Relaxed structures from a DFT study of CF4 adsorbed on bare cubic TaN(100), distorted

They can include metastable forms and reference structures, such as a clean host or a free molecule. Learned potentials proposed many of the starting structures, and made any amorphous part.

A slab (CF4N48Ta48), relaxed in r2SCAN+rVV10 with the first 32 atoms held:
101
Lattice="12.4087 0 0 0 12.4087 0 0 0 22" pbc="T T F"
N 0 0 5
N 3.102 0 5
N 6.204 0 5
N 9.306 0 5
Ta 1.551 1.551 5
Ta 4.653 1.551 5
Ta 7.755 1.551 5
Ta 10.858 1.551 5
N 0 3.102 5
N 3.102 3.102 5
N 6.204 3.102 5
N 9.306 3.102 5
Ta 1.551 4.653 5
Ta 4.653 4.653 5
Ta 7.755 4.653 5
Ta 10.858 4.653 5
N 0 6.204 5
N 3.102 6.204 5
N 6.204 6.204 5
N 9.306 6.204 5
Ta 1.551 7.755 5
Ta 4.653 7.755 5
Ta 7.755 7.755 5
Ta 10.858 7.755 5
N 0 9.306 5
N 3.102 9.306 5
N 6.204 9.306 5
N 9.306 9.306 5
Ta 1.551 10.858 5
Ta 4.653 10.858 5
Ta 7.755 10.858 5
Ta 10.858 10.858 5
N 4.604 1.363 7.099
N 10.846 1.38 7.145
N 1.598 1.741 7.1
N 7.762 1.72 7.147
Ta 9.444 3.103 7.115
N 1.595 4.465 7.098
N 7.76 4.483 7.145
N 4.612 4.847 7.094
N 10.847 4.824 7.146
Ta 9.163 6.203 7.114
N 4.606 7.566 7.103
N 10.847 7.584 7.144
N 1.598 7.943 7.103
N 7.769 7.93 7.142
Ta 9.45 9.309 7.115
N 1.598 10.669 7.102
N 7.764 10.685 7.145
N 4.604 11.045 7.102
N 10.85 11.03 7.145
Ta 9.164 12.407 7.114
Ta 0.147 0 7.193
Ta 2.883 0 7.162
Ta 3.318 3.106 7.162
Ta 6.053 3.102 7.202
Ta 12.318 3.102 7.229
Ta 0.148 6.205 7.193
Ta 2.885 6.203 7.163
Ta 6.295 6.207 7.23
Ta 3.32 9.305 7.161
Ta 6.055 9.306 7.192
Ta 12.321 9.307 7.229
Ta 6.292 12.407 7.228
Ta 7.626 1.427 9.247
Ta 4.773 1.466 9.217
Ta 1.428 1.629 9.219
Ta 10.983 1.668 9.243
Ta 10.983 4.537 9.243
Ta 1.425 4.578 9.217
Ta 4.766 4.721 9.216
Ta 7.628 4.774 9.245
Ta 7.629 7.639 9.241
Ta 4.774 7.672 9.223
Ta 1.428 7.836 9.223
Ta 10.983 7.874 9.242
Ta 10.983 10.742 9.243
Ta 1.43 10.779 9.222
Ta 4.774 10.939 9.223
Ta 7.627 10.973 9.243
N 9.316 3.102 9.347
N 9.296 6.205 9.349
N 9.316 9.308 9.349
N 9.296 12.407 9.348
N 3.066 0 9.365
N 3.135 3.101 9.361
N 3.065 6.205 9.365
N 3.136 9.307 9.361
N 12.375 0.001 9.545
N 6.244 3.098 9.536
N 12.374 6.205 9.544
N 6.234 9.305 9.542
N 0.025 3.103 9.919
N 6.183 6.208 9.917
N 0.023 9.308 9.922
N 6.181 12.405 9.932
F 4.533 4.425 11.913
F 4.439 2.266 12.183
F 2.672 3.477 12.503
C 3.982 3.43 12.627
F 4.323 3.583 13.889

A slab (CF4N48Ta48), relaxed in r2SCAN+rVV10 with the first 32 atoms held:
101
Lattice="12.4087 0 0 0 12.4087 0 0 0 22" pbc="T T F"
N 0 0 5
N 3.102 0 5
N 6.204 0 5
N 9.306 0 5
Ta 1.551 1.551 5
Ta 4.653 1.551 5
Ta 7.755 1.551 5
Ta 10.858 1.551 5
N 0 3.102 5
N 3.102 3.102 5
N 6.204 3.102 5
N 9.306 3.102 5
Ta 1.551 4.653 5
Ta 4.653 4.653 5
Ta 7.755 4.653 5
Ta 10.858 4.653 5
N 0 6.204 5
N 3.102 6.204 5
N 6.204 6.204 5
N 9.306 6.204 5
Ta 1.551 7.755 5
Ta 4.653 7.755 5
Ta 7.755 7.755 5
Ta 10.858 7.755 5
N 0 9.306 5
N 3.102 9.306 5
N 6.204 9.306 5
N 9.306 9.306 5
Ta 1.551 10.858 5
Ta 4.653 10.858 5
Ta 7.755 10.858 5
Ta 10.858 10.858 5
N 4.606 1.364 7.104
N 10.845 1.377 7.143
N 1.6 1.739 7.103
N 7.765 1.721 7.147
Ta 9.448 3.102 7.115
N 1.593 4.46 7.094
N 7.764 4.483 7.145
N 4.611 4.845 7.095
N 10.85 4.823 7.145
Ta 9.165 6.204 7.115
N 4.604 7.566 7.101
N 10.848 7.585 7.147
N 1.599 7.941 7.103
N 7.768 7.928 7.143
Ta 9.449 9.308 7.114
N 1.597 10.669 7.101
N 7.762 10.685 7.145
N 4.607 11.046 7.101
N 10.851 11.029 7.145
Ta 9.164 12.406 7.114
Ta 0.148 0.001 7.193
Ta 6.292 0 7.231
Ta 3.32 3.103 7.161
Ta 6.056 3.102 7.197
Ta 12.318 3.099 7.228
Ta 0.149 6.204 7.198
Ta 2.884 6.201 7.163
Ta 6.295 6.206 7.227
Ta 3.319 9.307 7.16
Ta 6.056 9.305 7.193
Ta 12.321 9.306 7.23
Ta 2.885 12.407 7.16
Ta 7.629 1.431 9.244
Ta 4.775 1.467 9.222
Ta 1.428 1.635 9.223
Ta 10.985 1.669 9.242
Ta 10.986 4.534 9.245
Ta 1.433 4.58 9.215
Ta 4.773 4.727 9.214
Ta 7.627 4.772 9.245
Ta 7.629 7.637 9.242
Ta 4.777 7.674 9.221
Ta 1.428 7.843 9.222
Ta 10.985 7.876 9.245
Ta 10.985 10.743 9.243
Ta 1.432 10.781 9.221
Ta 4.772 10.933 9.221
Ta 7.629 10.972 9.243
N 9.318 3.102 9.348
N 9.296 6.204 9.347
N 9.317 9.308 9.348
N 9.297 12.407 9.348
N 3.067 0 9.362
N 3.136 3.1 9.357
N 3.069 6.203 9.36
N 3.137 9.305 9.364
N 12.377 0.002 9.543
N 6.239 3.099 9.544
N 12.374 6.208 9.543
N 6.237 9.305 9.544
N 0.021 3.1 9.925
N 6.183 6.207 9.926
N 0.025 9.31 9.924
N 6.179 12.405 9.921
F 4.144 4.616 12.022
F 1.971 4.729 11.999
C 3.078 5.152 12.617
F 3.145 6.465 12.554
F 3.043 4.759 13.872

A slab (CF4N48Ta48), relaxed in r2SCAN+rVV10 with the first 32 atoms held:
101
Lattice="12.4087 0 0 0 12.4087 0 0 0 22" pbc="T T F"
N 0 0 5
N 3.102 0 5
N 6.204 0 5
N 9.306 0 5
Ta 1.551 1.551 5
Ta 4.653 1.551 5
Ta 7.755 1.551 5
Ta 10.858 1.551 5
N 0 3.102 5
N 3.102 3.102 5
N 6.204 3.102 5
N 9.306 3.102 5
Ta 1.551 4.653 5
Ta 4.653 4.653 5
Ta 7.755 4.653 5
Ta 10.858 4.653 5
N 0 6.204 5
N 3.102 6.204 5
N 6.204 6.204 5
N 9.306 6.204 5
Ta 1.551 7.755 5
Ta 4.653 7.755 5
Ta 7.755 7.755 5
Ta 10.858 7.755 5
N 0 9.306 5
N 3.102 9.306 5
N 6.204 9.306 5
N 9.306 9.306 5
Ta 1.551 10.858 5
Ta 4.653 10.858 5
Ta 7.755 10.858 5
Ta 10.858 10.858 5
Ta 2.959 -0.001 7.114
N 4.641 1.38 7.145
N 10.808 1.363 7.099
N 1.558 1.72 7.148
N 7.802 1.741 7.1
Ta 3.24 3.103 7.115
N 1.556 4.483 7.145
N 7.8 4.465 7.098
N 4.643 4.824 7.146
N 10.817 4.848 7.094
Ta 2.959 6.203 7.114
N 4.643 7.584 7.145
N 10.81 7.566 7.103
N 1.564 7.93 7.141
N 7.802 7.942 7.103
Ta 3.246 9.309 7.115
N 1.56 10.685 7.145
N 7.802 10.669 7.102
N 4.646 11.03 7.145
N 10.808 11.045 7.102
Ta 6.352 0 7.193
Ta 9.087 0 7.161
Ta 6.113 3.102 7.229
Ta 9.523 3.106 7.162
Ta 12.258 3.103 7.202
Ta 0.091 6.207 7.23
Ta 6.352 6.205 7.193
Ta 9.089 6.203 7.163
Ta 6.117 9.306 7.23
Ta 9.524 9.305 7.161
Ta 12.26 9.306 7.192
Ta 0.087 12.407 7.229
Ta 1.421 1.427 9.247
Ta 10.977 1.465 9.217
Ta 7.632 1.629 9.219
Ta 4.779 1.668 9.243
Ta 4.778 4.537 9.243
Ta 7.63 4.577 9.217
Ta 10.969 4.721 9.217
Ta 1.423 4.774 9.245
Ta 1.425 7.64 9.241
Ta 10.978 7.673 9.223
Ta 7.632 7.836 9.222
Ta 4.779 7.874 9.242
Ta 4.779 10.742 9.243
Ta 7.634 10.779 9.222
Ta 10.978 10.939 9.223
Ta 1.422 10.973 9.243
N 3.112 3.102 9.347
N 3.091 6.204 9.349
N 3.111 9.308 9.349
N 3.091 12.407 9.348
N 9.27 0 9.365
N 9.339 3.101 9.361
N 9.269 6.205 9.364
N 9.34 9.307 9.361
N 6.171 0.001 9.544
N 0.039 3.098 9.537
N 6.169 6.205 9.544
N 0.03 9.305 9.542
N 6.229 3.103 9.919
N 12.388 6.209 9.916
N 6.228 9.308 9.922
N 12.384 12.405 9.933
F 10.739 4.457 11.901
F 10.582 2.311 12.221
F 8.844 3.575 12.484
C 10.15 3.495 12.631
F 10.476 3.67 13.894

A slab (CF4N48Ta48), relaxed in r2SCAN+rVV10 with the first 32 atoms held:
101
Lattice="12.4087 0 0 0 12.4087 0 0 0 22" pbc="T T F"
N 0 0 5
N 3.102 0 5
N 6.204 0 5
N 9.306 0 5
Ta 1.551 1.551 5
Ta 4.653 1.551 5
Ta 7.755 1.551 5
Ta 10.858 1.551 5
N 0 3.102 5
N 3.102 3.102 5
N 6.204 3.102 5
N 9.306 3.102 5
Ta 1.551 4.653 5
Ta 4.653 4.653 5
Ta 7.755 4.653 5
Ta 10.858 4.653 5
N 0 6.204 5
N 3.102 6.204 5
N 6.204 6.204 5
N 9.306 6.204 5
Ta 1.551 7.755 5
Ta 4.653 7.755 5
Ta 7.755 7.755 5
Ta 10.858 7.755 5
N 0 9.306 5
N 3.102 9.306 5
N 6.204 9.306 5
N 9.306 9.306 5
Ta 1.551 10.858 5
Ta 4.653 10.858 5
Ta 7.755 10.858 5
Ta 10.858 10.858 5
Ta 2.959 -0.001 7.114
N 4.644 1.378 7.145
N 10.808 1.363 7.103
N 1.562 1.723 7.144
N 7.802 1.74 7.102
Ta 3.246 3.101 7.115
N 1.564 4.48 7.142
N 7.802 4.465 7.103
N 4.643 4.825 7.145
N 10.809 4.842 7.104
Ta 2.959 6.206 7.114
N 4.643 7.585 7.146
N 10.814 7.562 7.096
N 1.555 7.925 7.145
N 7.799 7.944 7.099
Ta 3.239 9.306 7.115
N 1.556 10.687 7.146
N 7.801 10.668 7.1
N 4.642 11.027 7.146
N 10.809 11.047 7.098
Ta 0.087 0.002 7.228
Ta 6.351 0 7.193
Ta 9.087 -0.001 7.162
Ta 6.116 3.102 7.229
Ta 9.524 3.103 7.162
Ta 12.26 3.103 7.192
Ta 0.089 6.201 7.229
Ta 6.352 6.204 7.193
Ta 9.088 6.205 7.163
Ta 6.113 9.306 7.231
Ta 9.522 9.304 7.159
Ta 12.257 9.306 7.203
Ta 1.423 1.435 9.243
Ta 10.979 1.468 9.224
Ta 7.634 1.63 9.222
Ta 4.779 1.668 9.243
Ta 4.779 4.535 9.243
Ta 7.633 4.574 9.222
Ta 10.979 4.738 9.224
Ta 1.424 4.769 9.242
Ta 1.424 7.633 9.245
Ta 10.971 7.682 9.217
Ta 7.632 7.832 9.219
Ta 4.779 7.872 9.243
Ta 4.779 10.741 9.243
Ta 7.634 10.78 9.219
Ta 10.975 10.939 9.216
Ta 1.423 10.981 9.245
N 3.091 0.001 9.348
N 3.112 3.101 9.348
N 3.091 6.204 9.348
N 3.111 9.306 9.348
N 9.27 0.001 9.366
N 9.34 3.102 9.36
N 9.27 6.204 9.367
N 9.337 9.308 9.355
N 6.17 -0.001 9.545
N 0.03 3.103 9.541
N 6.17 6.204 9.545
N 0.038 9.308 9.537
N 12.387 0.003 9.931
N 6.228 3.102 9.921
N 12.389 6.201 9.925
N 6.231 9.306 9.915
F 10.7 8.102 11.944
F 10.756 10.273 12.103
F 0.049 9.094 12.737
C 11.147 9.135 12.673
F 10.626 9.054 13.879

A slab (CF4N48Ta48), relaxed in r2SCAN+rVV10 with the first 32 atoms held:
101
Lattice="12.4087 0 0 0 12.4087 0 0 0 22" pbc="T T F"
N 0 0 5
N 3.102 0 5
N 6.204 0 5
N 9.306 0 5
Ta 1.551 1.551 5
Ta 4.653 1.551 5
Ta 7.755 1.551 5
Ta 10.858 1.551 5
N 0 3.102 5
N 3.102 3.102 5
N 6.204 3.102 5
N 9.306 3.102 5
Ta 1.551 4.653 5
Ta 4.653 4.653 5
Ta 7.755 4.653 5
Ta 10.858 4.653 5
N 0 6.204 5
N 3.102 6.204 5
N 6.204 6.204 5
N 9.306 6.204 5
Ta 1.551 7.755 5
Ta 4.653 7.755 5
Ta 7.755 7.755 5
Ta 10.858 7.755 5
N 0 9.306 5
N 3.102 9.306 5
N 6.204 9.306 5
N 9.306 9.306 5
Ta 1.551 10.858 5
Ta 4.653 10.858 5
Ta 7.755 10.858 5
Ta 10.858 10.858 5
N 4.593 1.353 7.108
N 10.995 1.434 7.055
N 1.556 1.74 7.085
N 7.634 1.683 7.14
Ta 3.307 3.092 7.149
N 1.576 4.447 7.107
N 7.739 4.455 7.12
N 10.8 4.723 7.135
N 4.586 4.845 7.106
Ta 2.877 6.189 7.138
Ta 9.137 6.173 7.106
N 4.605 7.574 7.108
N 10.836 7.553 7.127
N 1.546 7.931 7.098
N 7.772 7.93 7.149
Ta 9.467 9.308 7.102
N 1.58 10.617 7.117
N 7.811 10.772 7.125
N 4.58 11.022 7.109
N 10.845 11.034 7.142
Ta 9.256 0.143 7.151
Ta 9.379 2.966 7.151
Ta 6.011 3.101 7.186
Ta 0.128 6.161 7.207
Ta 6.28 6.208 7.216
Ta 3.304 9.297 7.154
Ta 6.062 9.321 7.178
Ta 0.175 12.385 7.195
Ta 2.882 12.385 7.153
Ta 12.258 9.311 7.271
Ta 6.25 12.4 7.25
Ta 12.282 3.113 7.354
Ta 1.484 1.54 9.191
Ta 4.745 1.46 9.23
Ta 7.593 1.457 9.25
Ta 1.42 4.631 9.218
Ta 4.753 4.752 9.222
Ta 7.604 4.766 9.22
Ta 7.606 7.641 9.24
Ta 4.763 7.667 9.219
Ta 1.477 7.757 9.189
Ta 10.931 7.885 9.213
Ta 1.451 10.824 9.209
Ta 4.776 10.945 9.23
Ta 7.631 10.989 9.23
N 3.121 3.103 9.332
N 9.162 3.151 9.296
N 9.261 6.218 9.326
N 3.139 9.288 9.343
N 9.27 9.299 9.308
Ta 10.848 1.635 9.408
Ta 10.896 4.562 9.436
N 3.053 6.202 9.401
Ta 10.944 10.76 9.431
N 3.059 12.389 9.416
N 9.278 12.401 9.358
N 6.178 3.105 9.531
N 12.353 6.22 9.501
N 6.226 9.314 9.516
N 12.402 12.399 9.467
N 0.094 3.059 9.675
N 0.1 9.257 9.7
N 6.17 6.209 9.933
N 6.169 12.407 9.942
F 10.726 4.656 11.33
F 10.786 10.778 11.331
C 10.657 1.72 11.487
F 9.529 1.475 12.148
F 11.565 2.037 12.386

A slab (CF4N48Ta48), relaxed in rev-vdW-DF2 with the first 32 atoms held:
101
Lattice="12.4534 0 0 0 12.4534 0 0 0 22.0792" pbc="T T F"
N 0 0 5.018
N 3.113 0 5.018
N 6.226 0 5.018
N 9.339 0 5.018
Ta 1.557 1.557 5.018
Ta 4.67 1.557 5.018
Ta 7.783 1.557 5.018
Ta 10.897 1.557 5.018
N 0 3.113 5.018
N 3.113 3.113 5.018
N 6.226 3.113 5.018
N 9.339 3.113 5.018
Ta 1.557 4.67 5.018
Ta 4.67 4.67 5.018
Ta 7.783 4.67 5.018
Ta 10.897 4.67 5.018
N 0 6.226 5.018
N 3.113 6.226 5.018
N 6.226 6.226 5.018
N 9.339 6.226 5.018
Ta 1.557 7.783 5.018
Ta 4.67 7.783 5.018
Ta 7.783 7.783 5.018
Ta 10.897 7.783 5.018
N 0 9.339 5.018
N 3.113 9.339 5.018
N 6.226 9.339 5.018
N 9.339 9.339 5.018
Ta 1.557 10.897 5.018
Ta 4.67 10.897 5.018
Ta 7.783 10.897 5.018
Ta 10.897 10.897 5.018
N 10.869 1.375 7.145
N 7.81 1.739 7.148
N 7.809 4.488 7.147
N 10.87 4.854 7.142
N 10.869 7.603 7.148
N 7.808 7.965 7.149
N 7.808 10.714 7.149
N 10.868 11.076 7.147
Ta 2.971 0 7.16
Ta 6.356 0 7.238
Ta 9.154 -0.001 7.179
N 4.66 1.389 7.166
N 1.563 1.724 7.168
Ta 3.251 3.113 7.162
Ta 9.527 3.114 7.181
Ta 12.319 3.113 7.236
N 1.563 4.503 7.167
N 4.66 4.837 7.166
Ta 2.971 6.227 7.16
Ta 6.356 6.227 7.238
Ta 9.154 6.227 7.18
N 4.661 7.616 7.165
N 1.566 7.953 7.165
Ta 3.254 9.34 7.162
Ta 9.527 9.34 7.179
Ta 12.321 9.34 7.234
N 1.565 10.728 7.166
N 4.661 11.064 7.165
Ta 6.124 3.113 7.259
Ta 0.101 6.23 7.257
Ta 6.124 9.34 7.26
Ta 0.1 12.451 7.257
Ta 1.456 1.466 9.279
Ta 10.985 1.518 9.258
Ta 4.765 1.638 9.275
Ta 7.693 1.572 9.264
Ta 4.764 4.589 9.274
Ta 7.691 4.656 9.262
Ta 10.983 4.704 9.254
Ta 1.456 4.76 9.278
Ta 1.457 7.697 9.277
Ta 10.985 7.75 9.265
Ta 7.695 7.8 9.265
Ta 4.764 7.865 9.274
Ta 4.764 10.816 9.275
Ta 7.696 10.882 9.265
Ta 10.985 10.929 9.265
Ta 1.456 10.982 9.277
N 3.114 -0.001 9.412
N 9.306 0 9.438
N 3.11 3.113 9.408
N 9.372 3.113 9.423
N 3.114 6.227 9.413
N 9.306 6.226 9.437
N 3.11 9.341 9.41
N 9.371 9.34 9.42
N 6.194 0 9.62
N 0.027 3.112 9.596
N 6.193 6.227 9.62
N 0.025 9.339 9.604
N 6.267 3.114 9.778
N 12.418 6.228 9.808
N 6.266 9.341 9.776
N 12.418 12.451 9.811
F 10.745 4.401 12.338
F 10.631 2.226 12.546
F 8.839 3.444 12.812
C 10.156 3.391 13.002
F 10.431 3.505 14.3

A slab (CF4N48Ta48), relaxed in vdW-DF2 with the first 32 atoms held:
101
Lattice="12.7711 0 0 0 12.7711 0 0 0 22.6424" pbc="T T F"
N 0 0 5.146
N 3.193 0 5.146
N 6.385 0 5.146
N 9.578 0 5.146
Ta 1.596 1.596 5.146
Ta 4.789 1.596 5.146
Ta 7.981 1.596 5.146
Ta 11.175 1.596 5.146
N 0 3.193 5.146
N 3.193 3.193 5.146
N 6.385 3.193 5.146
N 9.578 3.193 5.146
Ta 1.596 4.789 5.146
Ta 4.789 4.789 5.146
Ta 7.981 4.789 5.146
Ta 11.175 4.789 5.146
N 0 6.385 5.146
N 3.193 6.385 5.146
N 6.385 6.385 5.146
N 9.578 6.385 5.146
Ta 1.596 7.981 5.146
Ta 4.789 7.981 5.146
Ta 7.981 7.981 5.146
Ta 11.175 7.981 5.146
N 0 9.578 5.146
N 3.193 9.578 5.146
N 6.385 9.578 5.146
N 9.578 9.578 5.146
Ta 1.596 11.175 5.146
Ta 4.789 11.175 5.146
Ta 7.981 11.175 5.146
Ta 11.175 11.175 5.146
N 11.113 1.387 7.321
N 8.043 1.803 7.321
Ta 3.265 3.321 7.331
N 8.032 4.619 7.329
N 11.123 4.96 7.327
Ta 3.118 6.256 7.332
N 11.111 7.775 7.323
N 8.042 8.189 7.323
Ta 3.27 9.702 7.332
N 8.032 11.005 7.33
N 11.122 11.342 7.33
Ta 3.115 12.646 7.332
Ta 6.566 0.03 7.407
Ta 9.335 0.013 7.378
N 4.734 1.496 7.354
N 1.648 1.698 7.356
Ta 9.818 3.179 7.379
Ta 12.587 3.162 7.41
N 1.506 4.625 7.391
N 4.877 4.953 7.39
Ta 6.568 6.416 7.407
Ta 9.335 6.398 7.378
N 4.737 7.879 7.355
N 1.652 8.083 7.353
Ta 12.589 9.547 7.406
Ta 9.819 9.565 7.378
N 1.512 11.006 7.389
N 4.875 11.341 7.39
Ta 6.332 3.209 7.508
Ta 0.053 6.371 7.505
Ta 6.333 9.595 7.508
Ta 0.054 12.75 7.505
Ta 1.45 1.434 9.545
Ta 11.323 1.463 9.534
Ta 7.827 1.725 9.542
Ta 4.931 1.755 9.543
Ta 7.834 4.69 9.547
Ta 11.316 4.889 9.538
Ta 1.452 7.823 9.541
Ta 11.326 7.85 9.546
Ta 4.933 8.141 9.543
Ta 7.831 8.113 9.545
Ta 7.837 11.076 9.55
N 3.226 3.197 9.6
N 9.588 3.197 9.595
Ta 4.934 4.652 9.577
Ta 1.446 4.927 9.579
N 3.156 6.38 9.601
N 9.568 6.381 9.592
N 3.227 9.581 9.602
N 9.587 9.582 9.59
Ta 4.934 11.039 9.576
Ta 1.449 11.309 9.575
Ta 11.319 11.274 9.55
N 3.158 12.767 9.602
N 9.567 12.766 9.592
N 6.349 0.018 9.792
N 0.037 3.173 9.789
N 6.349 6.404 9.791
N 0.034 9.56 9.79
N 6.403 3.202 10.297
N 12.751 6.377 10.3
N 6.404 9.588 10.296
N 12.752 12.759 10.299
F 10.887 2.074 12.814
F 10.939 4.286 12.776
F 9.027 3.229 13.104
C 10.353 3.202 13.345
F 10.577 3.22 14.672

A slab (CF4N48Ta48), relaxed in rev-vdW-DF2 with the first 32 atoms held:
101
Lattice="12.4534 0 0 0 12.4534 0 0 0 22.0792" pbc="T T F"
N 0 0 5.018
N 3.113 0 5.018
N 6.226 0 5.018
N 9.339 0 5.018
Ta 1.557 1.557 5.018
Ta 4.67 1.557 5.018
Ta 7.783 1.557 5.018
Ta 10.897 1.557 5.018
N 0 3.113 5.018
N 3.113 3.113 5.018
N 6.226 3.113 5.018
N 9.339 3.113 5.018
Ta 1.557 4.67 5.018
Ta 4.67 4.67 5.018
Ta 7.783 4.67 5.018
Ta 10.897 4.67 5.018
N 0 6.226 5.018
N 3.113 6.226 5.018
N 6.226 6.226 5.018
N 9.339 6.226 5.018
Ta 1.557 7.783 5.018
Ta 4.67 7.783 5.018
Ta 7.783 7.783 5.018
Ta 10.897 7.783 5.018
N 0 9.339 5.018
N 3.113 9.339 5.018
N 6.226 9.339 5.018
N 9.339 9.339 5.018
Ta 1.557 10.897 5.018
Ta 4.67 10.897 5.018
Ta 7.783 10.897 5.018
Ta 10.897 10.897 5.018
N 4.657 1.368 7.148
N 10.907 1.408 7.096
N 1.565 1.743 7.126
N 1.582 4.48 7.149
N 4.65 4.838 7.149
N 4.647 7.608 7.146
N 10.884 7.6 7.147
N 1.568 7.96 7.141
Ta 0.124 0.011 7.245
Ta 9.209 0.011 7.171
N 7.785 1.72 7.157
Ta 3.298 3.104 7.175
Ta 6.092 3.105 7.231
Ta 9.5 3.108 7.176
N 7.773 4.489 7.151
N 10.891 4.832 7.154
Ta 2.946 6.221 7.174
Ta 6.331 6.226 7.249
Ta 9.188 6.199 7.163
N 7.809 7.945 7.167
Ta 3.287 9.339 7.176
Ta 6.106 9.336 7.23
Ta 9.507 9.346 7.154
N 1.567 10.71 7.154
N 7.803 10.725 7.154
N 4.651 11.066 7.153
N 10.901 11.066 7.16
Ta 2.949 12.449 7.191
Ta 6.337 12.447 7.25
Ta 12.302 3.118 7.252
Ta 0.127 6.207 7.254
Ta 12.313 9.348 7.267
Ta 1.552 1.517 9.233
Ta 1.482 4.712 9.249
Ta 1.514 7.757 9.248
Ta 10.975 7.867 9.246
Ta 4.737 1.52 9.26
Ta 7.665 1.494 9.265
Ta 4.744 4.696 9.264
Ta 7.682 4.743 9.257
Ta 7.669 7.71 9.272
Ta 4.747 7.753 9.259
Ta 1.508 10.912 9.257
Ta 4.745 10.918 9.265
Ta 7.688 10.973 9.261
Ta 10.927 1.603 9.421
N 3.147 3.115 9.423
N 9.261 3.125 9.358
Ta 10.947 4.642 9.438
N 9.319 6.246 9.392
N 3.149 9.333 9.435
N 9.31 9.328 9.368
Ta 10.963 10.839 9.447
N 9.306 12.448 9.394
N 0.106 3.105 9.533
N 3.096 6.227 9.479
N 3.106 12.438 9.505
N 0.02 12.452 9.535
N 6.225 3.111 9.611
N 12.435 6.261 9.587
N 0.093 9.321 9.623
N 6.243 9.34 9.61
N 6.188 6.224 9.785
N 6.19 12.446 9.781
F 10.825 4.658 11.355
F 10.836 10.824 11.364
C 10.856 1.681 11.521
F 9.748 1.721 12.261
F 11.89 1.696 12.359

A slab (CF4N48Ta48), relaxed in vdW-DF2 with the first 32 atoms held:
101
Lattice="12.7711 0 0 0 12.7711 0 0 0 22.6424" pbc="T T F"
N 0 0 5.146
N 3.193 0 5.146
N 6.385 0 5.146
N 9.578 0 5.146
Ta 1.596 1.596 5.146
Ta 4.789 1.596 5.146
Ta 7.981 1.596 5.146
Ta 11.175 1.596 5.146
N 0 3.193 5.146
N 3.193 3.193 5.146
N 6.385 3.193 5.146
N 9.578 3.193 5.146
Ta 1.596 4.789 5.146
Ta 4.789 4.789 5.146
Ta 7.981 4.789 5.146
Ta 11.175 4.789 5.146
N 0 6.385 5.146
N 3.193 6.385 5.146
N 6.385 6.385 5.146
N 9.578 6.385 5.146
Ta 1.596 7.981 5.146
Ta 4.789 7.981 5.146
Ta 7.981 7.981 5.146
Ta 11.175 7.981 5.146
N 0 9.578 5.146
N 3.193 9.578 5.146
N 6.385 9.578 5.146
N 9.578 9.578 5.146
Ta 1.596 11.175 5.146
Ta 4.789 11.175 5.146
Ta 7.981 11.175 5.146
Ta 11.175 11.175 5.146
N 4.718 1.436 7.345
N 11.325 1.526 7.254
N 1.593 1.776 7.336
N 1.601 4.57 7.342
N 7.995 4.721 7.333
N 11.129 4.831 7.326
N 4.697 4.987 7.33
Ta 9.521 6.529 7.332
N 4.704 7.815 7.337
N 1.612 8.157 7.32
Ta 9.61 9.432 7.337
N 1.639 10.97 7.348
N 8.014 11.116 7.348
N 11.139 11.238 7.321
N 4.703 11.373 7.322
Ta 9.56 0.183 7.351
N 7.842 1.716 7.406
Ta 9.613 3.018 7.376
Ta 3.398 3.202 7.367
Ta 6.169 3.227 7.394
Ta 0.178 6.345 7.397
Ta 2.924 6.361 7.355
N 11.275 7.861 7.35
N 7.865 8.114 7.422
Ta 3.408 9.591 7.369
Ta 6.175 9.606 7.403
Ta 0.191 12.734 7.373
Ta 2.935 12.753 7.361
Ta 6.393 0.011 7.523
Ta 6.395 6.407 7.514
Ta 12.668 3.205 7.638
Ta 12.694 9.605 7.563
Ta 1.454 1.648 9.527
N 9.434 3.279 9.539
Ta 4.906 4.927 9.549
Ta 7.799 4.929 9.524
Ta 1.461 8.06 9.537
Ta 4.914 11.296 9.546
Ta 7.824 11.336 9.532
N 3.153 0.004 9.587
Ta 4.894 1.48 9.556
Ta 7.769 1.474 9.587
N 3.166 3.183 9.571
Ta 1.413 4.698 9.562
N 3.15 6.386 9.595
N 9.508 6.392 9.579
Ta 7.787 7.831 9.596
Ta 4.903 7.879 9.555
Ta 11.286 8.16 9.564
N 3.179 9.568 9.588
N 9.567 9.583 9.572
Ta 1.395 11.024 9.583
N 9.527 12.768 9.612
N 12.717 6.386 9.73
N 12.762 12.734 9.698
Ta 11.132 1.678 9.776
N 6.356 3.2 9.782
Ta 11.195 4.692 9.757
N 6.4 9.596 9.782
Ta 11.248 11.054 9.796
N 0.034 3.143 10.081
N 6.321 6.388 10.311
N 0.075 9.484 10.291
N 6.323 12.762 10.309
F 11.002 4.835 11.68
F 11.043 11.148 11.72
C 10.903 1.687 11.869
F 9.774 1.278 12.528
F 11.772 2.096 12.82
